Relaxed structures from a DFT study of interstitial N in HfZrO4 (Pc)

They can include metastable forms and reference structures, such as a clean host or a free molecule. Learned potentials proposed many of the starting structures, and made any amorphous part.

A periodic cell (Hf24NO96Zr24, charge -1), relaxed in DD-r2SCAN (20.5% exact exchange):
145
Lattice="-5.2573 -10.0683 5.0593 -5.2122 5.0342 -10.1186 5.2723 -5.0342 -10.1186" pbc="T T T"
Zr -0.096 -1.189 -17.697
O -1.313 -4.831 -16.435
O -1.341 0.197 -16.426
O -3.21 -2.882 -15.794
O -0.635 -2.151 -15.845
Hf -2.389 -6.209 -15.179
Hf 0.219 -3.87 -15.181
Hf -2.381 -1.155 -15.151
O -3.791 -5.213 -13.914
O -1.167 -4.844 -13.911
O -3.792 -0.184 -13.908
O -1.168 0.192 -13.905
O -4.522 -7.904 -13.353
O -1.899 -7.191 -13.368
O 0.726 -2.879 -13.356
O -4.523 -2.888 -13.338
O -1.897 -2.144 -13.325
Zr -2.748 -8.879 -12.652
Zr -5.357 -6.191 -12.652
Zr -0.12 -6.211 -12.642
Zr -2.746 -3.858 -12.643
Zr 2.502 -3.85 -12.633
Zr -0.116 -1.186 -12.633
Zr -2.748 1.178 -12.634
O -3.981 -10.249 -11.369
O -1.378 -9.914 -11.426
O -3.981 -5.226 -11.37
O 1.243 -5.225 -11.363
O 3.86 -4.862 -11.36
O -1.365 -4.844 -11.362
O -3.993 -0.194 -11.374
O -1.369 0.188 -11.369
O -0.728 -7.25 -10.897
O -3.307 -7.892 -10.811
O -5.925 -7.206 -10.817
O -3.299 -2.863 -10.811
O 1.931 -2.854 -10.825
O -5.918 -2.174 -10.809
O -0.675 -2.178 -10.803
O -3.308 2.174 -10.823
Hf 0.197 -8.934 -10.23
Hf -2.428 -11.241 -10.127
Hf -5.039 -8.895 -10.114
Hf -2.406 -6.207 -10.104
Hf 2.819 -6.217 -10.084
Hf -5.036 -3.862 -10.11
Hf 0.203 -3.88 -10.089
Hf -2.415 -1.176 -10.115
Hf -5.051 1.162 -10.111
O -3.813 -10.267 -8.855
O -1.217 -9.879 -8.928
O -3.805 -5.223 -8.859
O 1.475 -5.173 -8.85
O -6.425 -4.848 -8.862
O -3.805 -0.195 -8.86
O -6.441 0.18 -8.861
O -1.181 0.186 -8.857
O -1.17 -4.871 -8.835
O 4.076 -4.846 -8.846
N 0.83 -7.77 -8.544
O -1.909 -12.223 -8.307
O -4.534 -7.919 -8.292
O -7.156 -7.194 -8.298
O -1.94 -7.18 -8.273
O 3.395 -7.207 -8.287
O -4.532 -2.878 -8.297
O 0.716 -2.861 -8.288
O -7.156 -2.16 -8.298
O -1.908 -2.161 -8.296
O -4.514 2.149 -8.302
Zr -0.139 -11.193 -7.596
Zr -2.747 -8.903 -7.594
Zr 2.414 -8.888 -7.562
Zr -5.378 -6.214 -7.59
Zr -2.751 -3.862 -7.584
Zr 2.495 -3.853 -7.575
Zr -8.008 -3.846 -7.576
Zr -5.383 -1.167 -7.59
Zr -0.131 -1.173 -7.578
Zr -2.754 1.169 -7.588
Zr -0.145 -6.276 -7.485
O 0.226 -8.449 -7.413
O 1.311 -10.384 -6.273
O -4.008 -10.253 -6.314
O -1.412 -9.924 -6.302
O -9.254 -5.234 -6.312
O -4.009 -5.221 -6.322
O 1.257 -5.232 -6.3
O -6.625 -4.857 -6.33
O -1.396 -4.818 -6.29
O -3.987 -0.2 -6.32
O -1.373 0.193 -6.311
O -0.7 -12.261 -5.764
O -3.299 -7.893 -5.756
O -5.936 -7.214 -5.764
O -3.317 -2.856 -5.761
O 1.921 -2.856 -5.751
O -5.939 -2.18 -5.781
O -0.691 -2.171 -5.757
O -3.316 2.167 -5.773
O -8.531 -2.908 -5.723
O -0.682 -7.095 -5.525
Hf 0.185 -13.93 -5.054
Hf -5.05 -8.902 -5.061
Hf 0.216 -8.886 -5.098
Hf -7.683 -6.201 -5.065
Hf -5.061 -3.861 -5.07
Hf 0.182 -3.866 -5.051
Hf -2.432 -1.167 -5.059
Hf -2.436 -11.251 -5.046
Hf -2.458 -6.191 -5.026
O -3.818 -10.256 -3.795
O -1.191 -9.856 -3.809
O -9.056 -5.229 -3.791
O -3.841 -5.21 -3.804
O -6.446 -4.847 -3.821
O -1.209 -4.82 -3.779
O -3.813 -0.182 -3.798
O -1.197 0.193 -3.789
O -7.165 -7.203 -3.259
O -4.552 -2.871 -3.263
O -1.923 -2.153 -3.254
O -1.919 -12.217 -3.233
O -4.548 -7.918 -3.249
O -1.977 -7.15 -3.161
O 0.693 -2.872 -3.239
Zr -5.405 -6.226 -2.553
Zr -2.768 -8.89 -2.519
Zr -0.159 -6.22 -2.536
Zr -2.763 -3.851 -2.543
Zr -0.159 -1.179 -2.519
O -4.013 -10.254 -1.251
O -1.39 -9.878 -1.259
O -3.998 -5.251 -1.294
O -1.396 -4.839 -1.252
O -3.346 -2.839 -0.773
O -3.33 -7.904 -0.68
O -5.953 -7.214 -0.715
O -0.717 -2.187 -0.703
Hf -2.448 -11.235 0.006
Hf -5.069 -8.889 0.018
Hf -2.445 -6.204 -0.001
O -3.867 -5.239 1.239
O -3.835 -10.252 1.268
O -4.571 -7.898 1.841

A periodic cell (Hf24NO96Zr24, charge -3), relaxed in DD-r2SCAN (20.5% exact exchange):
145
Lattice="-5.2573 -10.0683 5.0593 -5.2122 5.0342 -10.1186 5.2723 -5.0342 -10.1186" pbc="T T T"
Zr -0.114 -1.218 -17.671
O -1.262 -4.651 -16.37
O -1.363 0.176 -16.424
O -0.617 -2.118 -15.791
Hf -2.402 -6.199 -15.175
Hf 0.243 -3.883 -15.17
Hf -2.399 -1.194 -15.164
O -3.781 -0.152 -13.951
O -3.809 -5.221 -13.914
O -1.18 -4.838 -13.886
O -1.161 0.183 -13.904
O -4.465 -2.826 -13.428
O -1.918 -7.168 -13.258
O 0.737 -2.885 -13.323
O -1.91 -2.155 -13.316
O -4.585 -7.955 -13.241
Zr -2.767 -8.885 -12.654
Zr -5.363 -6.193 -12.584
Zr -0.143 -6.216 -12.636
Zr -2.79 -3.873 -12.603
Zr 2.51 -3.861 -12.634
Zr -0.129 -1.191 -12.645
Zr -2.748 1.169 -12.631
O -3.986 -10.265 -11.365
O -1.385 -9.878 -11.378
O -3.985 -5.238 -11.367
O 1.257 -5.224 -11.372
O 3.873 -4.85 -11.356
O -1.367 -4.822 -11.357
O -4.007 -0.191 -11.403
O -1.377 0.188 -11.365
O -5.975 -2.25 -11.189
O -3.296 -7.907 -10.786
O -5.952 -7.251 -10.828
O -0.672 -7.187 -10.79
O 1.954 -2.857 -10.817
O -3.362 -2.838 -10.767
O -0.679 -2.181 -10.814
O -3.317 2.186 -10.81
Hf -2.424 -11.24 -10.122
Hf -5.049 -8.912 -10.129
Hf 0.206 -8.904 -10.142
Hf -2.451 -6.178 -10.116
Hf 2.836 -6.233 -10.097
Hf 0.21 -3.867 -10.119
Hf -2.432 -1.178 -10.11
Hf -5.04 1.15 -10.106
Hf -5.206 -3.68 -9.911
O -3.807 -10.276 -8.853
O -1.192 -9.866 -8.862
O 1.456 -5.22 -8.861
O -6.311 -5.088 -8.877
O -1.15 -4.852 -8.862
N -6.73 -2.61 -8.897
O -3.795 -0.172 -8.901
O -6.469 0.157 -8.873
O -1.169 0.189 -8.855
O -3.754 -5.184 -8.833
O 4.05 -4.885 -8.825
O -1.905 -12.223 -8.292
O -4.534 -7.928 -8.325
O 0.724 -7.926 -8.329
O -7.165 -7.248 -8.266
O -1.919 -7.186 -8.293
O 3.328 -7.24 -8.277
O 0.724 -2.87 -8.306
O -1.865 -2.15 -8.308
O -4.556 2.125 -8.276
O -4.407 -2.84 -8.125
Zr -0.128 -11.213 -7.593
Zr 2.471 -8.989 -7.579
Zr -2.765 -8.894 -7.602
Zr -5.338 -6.245 -7.562
Zr -0.111 -6.23 -7.614
Zr 2.497 -3.855 -7.576
Zr -2.712 -3.847 -7.577
Zr -0.116 -1.162 -7.588
Zr -2.777 1.141 -7.594
Zr -7.941 -3.597 -7.502
Zr -5.615 -1.267 -7.512
O -7.65 -1.552 -7.074
O -4.021 -10.26 -6.313
O 1.115 -10.133 -6.297
O -1.435 -9.884 -6.311
O -9.248 -5.215 -6.295
O -3.975 -5.225 -6.315
O 1.242 -5.219 -6.332
O -6.583 -4.783 -6.324
O -1.336 -4.843 -6.332
O -3.97 -0.226 -6.328
O -1.363 0.204 -6.313
O -0.661 -12.248 -5.765
O -3.357 -7.866 -5.822
O 1.921 -7.86 -5.785
O -0.71 -7.207 -5.819
O 1.921 -2.85 -5.775
O -0.688 -2.16 -5.774
O -3.317 2.173 -5.766
O -5.964 -7.203 -5.746
O -3.237 -2.919 -5.655
O -5.812 -2.107 -5.533
O -8.524 -3.009 -5.404
Hf -2.423 -11.243 -5.05
Hf -5.062 -8.896 -5.063
Hf -7.688 -6.165 -5.072
Hf -2.442 -6.187 -5.111
Hf 0.198 -3.846 -5.085
Hf -2.44 -1.166 -5.061
Hf 0.171 -13.951 -4.999
Hf 0.154 -8.854 -5.034
Hf -5.024 -3.878 -5.028
O -3.8 -10.242 -3.801
O -1.189 -9.883 -3.781
O -9.09 -5.279 -3.764
O -3.817 -5.235 -3.81
O -6.446 -4.855 -3.794
O -1.219 -4.811 -3.839
O -3.813 -0.188 -3.791
O -1.188 0.202 -3.791
O -1.92 -7.216 -3.395
O -1.926 -12.241 -3.266
O -4.553 -7.904 -3.29
O 0.689 -2.851 -3.26
O -7.187 -7.204 -3.241
O -4.554 -2.898 -3.177
O -1.925 -2.125 -3.208
Zr -0.152 -6.175 -2.619
Zr -2.746 -8.862 -2.527
Zr -5.398 -6.234 -2.519
Zr -2.773 -3.842 -2.536
Zr -0.116 -1.147 -2.515
O -4.023 -10.251 -1.253
O -4.043 -5.182 -1.309
O -1.376 -4.835 -1.283
O -1.455 -9.9 -1.233
O -3.436 -7.822 -0.849
O -5.97 -7.205 -0.688
O -3.319 -2.861 -0.697
O -0.698 -2.175 -0.684
Hf -2.376 -6.27 -0.054
Hf -5.048 -8.904 0.006
Hf -2.451 -11.232 0.055
O -3.86 -5.26 1.2
O -3.804 -10.193 1.268
O -4.547 -7.877 1.822

A periodic cell (Hf24NO96Zr24, net moment 1 μB), relaxed in r2SCAN:
145
Lattice="-5.2808 -10.1022 5.078 -5.2348 5.0511 -10.1561 5.2962 -5.0511 -10.1561" pbc="T T T"
Zr -0.111 -1.182 -17.765
O -1.305 -4.889 -16.468
O -1.354 0.183 -16.479
O -0.662 -2.199 -15.94
O -3.189 -2.956 -15.732
Hf -2.418 -6.251 -15.23
Hf 0.238 -3.879 -15.216
Hf -2.397 -1.179 -15.188
O -3.815 -5.258 -13.966
O -1.168 -4.862 -13.962
O -1.162 0.185 -13.956
O -3.797 -0.189 -13.936
O -4.555 -7.944 -13.407
O -1.921 -7.224 -13.45
O 0.733 -2.882 -13.408
O -4.561 -2.915 -13.348
O -1.897 -2.145 -13.346
Zr -2.769 -8.908 -12.704
Zr -5.382 -6.22 -12.702
Zr -0.125 -6.241 -12.698
Zr -2.748 -3.879 -12.698
Zr 2.52 -3.853 -12.678
Zr -0.107 -1.18 -12.676
Zr -2.747 1.183 -12.676
O -1.405 -9.976 -11.48
O -4.021 -10.297 -11.419
O -3.987 -5.259 -11.418
O 1.241 -5.248 -11.39
O -1.366 -4.869 -11.407
O 3.864 -4.87 -11.396
O -4.003 -0.195 -11.402
O -1.365 0.196 -11.406
O -0.777 -7.322 -11.01
O -5.963 -7.241 -10.871
O 1.945 -2.845 -10.864
O -3.329 2.19 -10.857
O -3.332 -7.926 -10.844
O -3.305 -2.878 -10.842
O -5.947 -2.177 -10.834
O -0.669 -2.171 -10.83
Hf 0.173 -9.029 -10.373
Hf -2.44 -11.287 -10.16
Hf -5.069 -8.928 -10.158
Hf -5.053 -3.889 -10.175
Hf -2.424 -1.179 -10.153
Hf -5.064 1.175 -10.158
Hf -2.413 -6.234 -10.146
Hf 2.788 -6.243 -10.144
Hf 0.212 -3.868 -10.134
O -3.813 -10.293 -8.897
O -1.165 -9.877 -8.947
O -3.837 -5.252 -8.905
O 1.482 -5.158 -8.856
O 4.086 -4.886 -8.88
O -6.457 -4.846 -8.9
O -1.215 -4.819 -8.894
O -3.81 -0.193 -8.885
O -6.423 0.176 -8.873
O -1.183 0.196 -8.889
N 0.466 -7.601 -8.844
O -1.918 -12.243 -8.333
O -4.572 -7.948 -8.324
O -7.193 -7.211 -8.331
O -1.964 -7.167 -8.257
O 3.259 -7.239 -8.314
O -4.566 -2.9 -8.346
O 0.704 -2.875 -8.298
O -7.207 -2.133 -8.308
O -1.935 -2.144 -8.312
O -4.578 2.158 -8.324
Zr -0.124 -11.237 -7.639
Zr -2.771 -8.905 -7.63
O 0.668 -8.028 -7.582
Zr -5.404 -6.229 -7.622
Zr -8.041 -3.856 -7.614
Zr -2.79 -3.86 -7.633
Zr 2.523 -3.84 -7.59
Zr -5.372 -1.203 -7.612
Zr -0.133 -1.171 -7.612
Zr -2.77 1.171 -7.618
Zr 2.613 -8.99 -7.539
Zr -0.178 -6.095 -7.487
O -1.36 -9.879 -6.359
O -4.027 -5.234 -6.353
O -6.667 -4.87 -6.356
O -4.003 -10.282 -6.341
O 1.294 -10.343 -6.334
O -9.309 -5.236 -6.334
O 1.27 -5.226 -6.279
O -1.414 -4.803 -6.308
O -4.013 -0.19 -6.329
O -1.387 0.201 -6.331
O -0.699 -12.283 -5.808
O -3.325 -7.917 -5.769
O -5.964 -7.234 -5.774
O -8.602 -2.892 -5.766
O -3.346 -2.845 -5.799
O 1.933 -2.847 -5.757
O -5.975 -2.205 -5.801
O -0.69 -2.165 -5.76
O -3.33 2.184 -5.782
O -0.685 -7.15 -5.608
Hf 0.167 -13.979 -5.073
Hf -2.428 -11.256 -5.096
Hf -5.074 -8.934 -5.085
Hf 0.219 -8.909 -5.076
Hf -7.721 -6.215 -5.09
Hf -2.461 -6.227 -5.053
Hf -5.083 -3.883 -5.093
Hf -2.439 -1.17 -5.079
Hf 0.197 -3.841 -5.033
O -3.827 -10.3 -3.818
O -1.197 -9.894 -3.828
O -9.1 -5.243 -3.812
O -3.853 -5.242 -3.836
O -6.476 -4.865 -3.839
O -1.201 -4.848 -3.796
O -3.817 -0.183 -3.799
O -1.195 0.212 -3.795
O -1.928 -12.259 -3.28
O -4.574 -7.964 -3.259
O -7.219 -7.23 -3.276
O -4.574 -2.897 -3.282
O -1.929 -2.164 -3.273
O -1.977 -7.185 -3.194
O 0.694 -2.88 -3.226
Zr -5.437 -6.274 -2.593
Zr -2.768 -3.876 -2.573
Zr -2.778 -8.924 -2.535
Zr -0.155 -6.237 -2.528
Zr -0.168 -1.172 -2.522
O -4.03 -10.287 -1.257
O -1.389 -9.912 -1.27
O -4.001 -5.327 -1.327
O -1.401 -4.851 -1.243
O -3.37 -2.867 -0.81
O -3.331 -7.935 -0.678
O -5.976 -7.239 -0.716
O -0.741 -2.185 -0.682
Hf -2.456 -11.258 0.009
Hf -5.088 -8.92 0.003
Hf -2.455 -6.227 0.002
O -3.842 -5.114 1.231
O -3.855 -10.284 1.277
O -4.577 -7.892 1.807

A periodic cell (Hf24NO96Zr24, charge -1), relaxed in r2SCAN:
145
Lattice="-5.2808 -10.1022 5.078 -5.2348 5.0511 -10.1561 5.2962 -5.0511 -10.1561" pbc="T T T"
Zr -0.095 -1.193 -17.765
O -1.32 -4.846 -16.492
O -1.349 0.198 -16.483
O -3.226 -2.888 -15.852
O -0.638 -2.162 -15.902
Hf -2.397 -6.23 -15.239
Hf 0.222 -3.884 -15.24
Hf -2.389 -1.159 -15.209
O -3.803 -5.232 -13.964
O -1.167 -4.858 -13.962
O -3.803 -0.187 -13.959
O -1.167 0.195 -13.957
O -4.545 -7.933 -13.403
O -1.911 -7.213 -13.418
O -4.545 -2.899 -13.388
O 0.726 -2.891 -13.406
O -1.908 -2.15 -13.375
Zr -2.759 -8.909 -12.702
Zr -5.379 -6.212 -12.701
Zr -0.119 -6.232 -12.692
Zr -2.755 -3.87 -12.691
Zr 2.515 -3.862 -12.683
Zr -0.114 -1.191 -12.682
Zr -2.758 1.182 -12.683
O -1.387 -9.948 -11.468
O -4.001 -10.284 -11.408
O -4.001 -5.245 -11.409
O 1.245 -5.244 -11.402
O -1.374 -4.859 -11.4
O 3.874 -4.878 -11.399
O -4.013 -0.195 -11.413
O -1.377 0.189 -11.407
O -0.73 -7.277 -10.937
O -5.951 -7.233 -10.855
O 1.94 -2.861 -10.863
O -3.322 2.184 -10.861
O -3.322 -7.916 -10.849
O -3.313 -2.869 -10.848
O -5.944 -2.184 -10.847
O -0.678 -2.189 -10.84
Hf 0.199 -8.965 -10.274
Hf -2.438 -11.278 -10.168
Hf -5.06 -8.925 -10.154
Hf -2.423 -1.181 -10.155
Hf -5.072 1.166 -10.151
Hf -2.415 -6.228 -10.144
Hf 2.834 -6.237 -10.125
Hf -5.057 -3.875 -10.15
Hf 0.204 -3.895 -10.128
O -1.218 -9.911 -8.966
O -3.825 -10.305 -8.887
O -3.817 -5.243 -8.892
O 1.486 -5.194 -8.882
O -6.449 -4.861 -8.895
O -1.17 -4.887 -8.866
O 4.099 -4.859 -8.878
O -3.817 -0.198 -8.892
O -6.465 0.184 -8.893
O -1.18 0.189 -8.889
N 0.832 -7.796 -8.582
O -1.92 -12.262 -8.338
O -4.557 -7.948 -8.323
O -7.191 -7.216 -8.33
O -1.951 -7.203 -8.307
O 3.405 -7.229 -8.319
O -4.555 -2.889 -8.328
O 0.716 -2.874 -8.319
O -7.191 -2.165 -8.329
O -1.92 -2.166 -8.327
O -4.538 2.153 -8.333
Zr -0.139 -11.228 -7.628
Zr -2.758 -8.933 -7.626
Zr 2.424 -8.918 -7.591
Zr -5.4 -6.235 -7.621
Zr -8.043 -3.858 -7.606
Zr -2.762 -3.875 -7.615
Zr 2.508 -3.865 -7.605
Zr -5.405 -1.17 -7.621
Zr -0.13 -1.177 -7.609
Zr -2.764 1.173 -7.619
Zr -0.144 -6.297 -7.512
O 0.218 -8.485 -7.44
O -6.657 -4.873 -6.351
O 1.315 -10.421 -6.292
O -4.028 -10.288 -6.333
O -1.421 -9.956 -6.322
O -9.298 -5.252 -6.332
O -4.029 -5.239 -6.343
O 1.259 -5.249 -6.319
O -1.406 -4.834 -6.309
O -4.007 -0.202 -6.34
O -1.382 0.194 -6.331
O -0.703 -12.305 -5.783
O -3.314 -7.917 -5.776
O -5.963 -7.241 -5.783
O -3.331 -2.862 -5.781
O 1.93 -2.862 -5.77
O -5.965 -2.19 -5.801
O -0.694 -2.181 -5.776
O -3.331 2.176 -5.793
O -8.568 -2.915 -5.741
O -0.686 -7.123 -5.542
Hf 0.187 -13.976 -5.075
Hf -2.446 -11.29 -5.067
Hf -5.071 -8.931 -5.082
Hf 0.22 -8.917 -5.116
Hf -7.715 -6.222 -5.086
Hf -5.081 -3.874 -5.092
Hf 0.185 -3.878 -5.072
Hf -2.441 -1.171 -5.08
Hf -2.467 -6.212 -5.047
O -3.83 -10.294 -3.808
O -1.191 -9.886 -3.822
O -9.091 -5.25 -3.805
O -3.853 -5.229 -3.819
O -6.47 -4.861 -3.836
O -1.209 -4.833 -3.792
O -3.825 -0.185 -3.812
O -1.197 0.197 -3.802
O -4.571 -7.947 -3.263
O -7.201 -7.226 -3.272
O -4.576 -2.883 -3.276
O 0.692 -2.883 -3.252
O -1.936 -2.157 -3.266
O -1.931 -12.255 -3.245
O -1.988 -7.173 -3.173
Zr -5.428 -6.247 -2.567
Zr -2.774 -3.864 -2.556
Zr -2.779 -8.92 -2.53
Zr -0.158 -6.24 -2.547
Zr -0.158 -1.182 -2.531
O -4.034 -10.288 -1.251
O -1.399 -9.911 -1.26
O -4.017 -5.271 -1.297
O -1.405 -4.854 -1.253
O -3.361 -2.846 -0.774
O -3.345 -7.928 -0.68
O -5.98 -7.241 -0.716
O -0.72 -2.197 -0.704
Hf -2.457 -11.273 0.004
Hf -5.09 -8.917 0.016
Hf -2.454 -6.225 -0.003
O -3.88 -5.259 1.244
O -3.847 -10.289 1.274
O -4.595 -7.926 1.848

A periodic cell (Hf24NO96Zr24, charge -3), relaxed in r2SCAN:
145
Lattice="-5.2808 -10.1022 5.078 -5.2348 5.0511 -10.1561 5.2962 -5.0511 -10.1561" pbc="T T T"
Zr -0.113 -1.224 -17.738
O -1.372 0.177 -16.481
O -1.267 -4.664 -16.427
O -0.619 -2.128 -15.846
Hf -2.409 -6.217 -15.23
Hf 0.248 -3.897 -15.229
Hf -2.407 -1.2 -15.223
O -3.82 -5.241 -13.965
O -3.792 -0.155 -14.003
O -1.161 0.188 -13.954
O -1.18 -4.852 -13.937
O -4.489 -2.839 -13.477
O 0.737 -2.897 -13.373
O -1.922 -2.16 -13.365
O -4.607 -7.982 -13.292
O -1.928 -7.191 -13.308
Zr -2.779 -8.916 -12.703
Zr -0.142 -6.238 -12.684
Zr -2.802 -3.886 -12.652
Zr 2.523 -3.874 -12.683
Zr -0.128 -1.195 -12.694
Zr -2.757 1.173 -12.68
Zr -5.384 -6.213 -12.631
O -4.006 -10.3 -11.404
O -1.395 -9.91 -11.417
O -4.008 -5.254 -11.404
O 1.26 -5.242 -11.411
O 3.887 -4.867 -11.394
O -1.376 -4.838 -11.396
O -4.027 -0.192 -11.443
O -1.385 0.189 -11.403
O -5.996 -2.259 -11.23
O -5.978 -7.277 -10.865
O 1.962 -2.864 -10.856
O -0.682 -2.192 -10.853
O -3.312 -7.93 -10.825
O -0.675 -7.215 -10.828
O -3.376 -2.845 -10.804
O -3.332 2.196 -10.848
Hf -2.433 -11.278 -10.162
Hf -5.07 -8.942 -10.169
Hf 0.208 -8.935 -10.182
Hf -2.46 -6.199 -10.156
Hf 0.212 -3.88 -10.159
Hf -2.442 -1.182 -10.15
Hf 2.851 -6.255 -10.136
Hf -5.06 1.154 -10.146
Hf -5.226 -3.689 -9.948
O -3.819 -10.314 -8.885
O -1.193 -9.897 -8.894
O -3.765 -5.204 -8.865
O 1.468 -5.24 -8.894
O -6.333 -5.103 -8.911
O -1.15 -4.866 -8.895
O 4.073 -4.9 -8.857
N -6.762 -2.619 -8.933
O -3.808 -0.176 -8.934
O -6.493 0.16 -8.907
O -1.169 0.192 -8.887
O -4.557 -7.958 -8.357
O 0.725 -7.956 -8.36
O -1.917 -12.263 -8.324
O -7.202 -7.269 -8.296
O 3.34 -7.264 -8.307
O -1.93 -7.209 -8.325
O 0.723 -2.882 -8.338
O -1.878 -2.154 -8.339
O -4.579 2.129 -8.307
O -4.432 -2.853 -8.155
Zr -0.129 -11.252 -7.624
Zr 2.482 -9.022 -7.61
Zr -2.775 -8.925 -7.632
Zr -5.359 -6.268 -7.591
Zr -0.11 -6.251 -7.645
Zr -2.72 -3.86 -7.608
Zr 2.509 -3.868 -7.607
Zr -0.115 -1.166 -7.619
Zr -2.787 1.143 -7.626
Zr -7.977 -3.61 -7.531
Zr -5.641 -1.271 -7.541
O -7.685 -1.553 -7.101
O 1.244 -5.238 -6.353
O -1.345 -4.859 -6.353
O -4.042 -10.296 -6.333
O 1.118 -10.169 -6.317
O -1.444 -9.916 -6.33
O -9.291 -5.233 -6.314
O -3.996 -5.242 -6.336
O -6.616 -4.799 -6.344
O -3.989 -0.228 -6.349
O -1.371 0.206 -6.333
O -0.666 -12.293 -5.785
O -3.372 -7.89 -5.841
O 1.93 -7.886 -5.804
O -5.991 -7.23 -5.765
O -0.713 -7.234 -5.839
O 1.929 -2.857 -5.795
O -0.692 -2.171 -5.795
O -3.332 2.184 -5.786
O -3.253 -2.924 -5.676
O -5.84 -2.118 -5.552
O -8.565 -3.012 -5.424
Hf -2.432 -11.282 -5.071
Hf -5.083 -8.926 -5.085
Hf 0.155 -8.882 -5.055
Hf -7.721 -6.186 -5.093
Hf -2.452 -6.207 -5.133
Hf 0.201 -3.859 -5.107
Hf -2.449 -1.17 -5.083
Hf 0.173 -13.997 -5.02
Hf -5.045 -3.891 -5.049
O -1.221 -4.823 -3.854
O -3.811 -10.278 -3.815
O -1.189 -9.914 -3.794
O -9.126 -5.299 -3.777
O -3.83 -5.255 -3.824
O -6.47 -4.869 -3.808
O -3.826 -0.191 -3.806
O -1.188 0.205 -3.805
O -1.934 -7.236 -3.407
O -1.938 -12.28 -3.279
O -4.577 -7.933 -3.303
O -7.223 -7.226 -3.253
O 0.688 -2.862 -3.274
O -4.577 -2.909 -3.191
O -1.936 -2.129 -3.22
Zr -0.152 -6.193 -2.634
Zr -2.757 -8.892 -2.539
Zr -5.421 -6.255 -2.531
Zr -2.784 -3.855 -2.549
Zr -0.115 -1.151 -2.527
O -4.044 -10.287 -1.254
O -4.064 -5.199 -1.312
O -1.383 -4.851 -1.287
O -1.466 -9.932 -1.234
O -3.45 -7.847 -0.85
O -5.996 -7.231 -0.688
O -3.334 -2.868 -0.698
O -0.701 -2.186 -0.684
Hf -2.383 -6.292 -0.059
Hf -5.07 -8.934 0.004
Hf -2.462 -11.269 0.053
O -3.873 -5.282 1.202
O -3.815 -10.227 1.274
O -4.571 -7.906 1.828
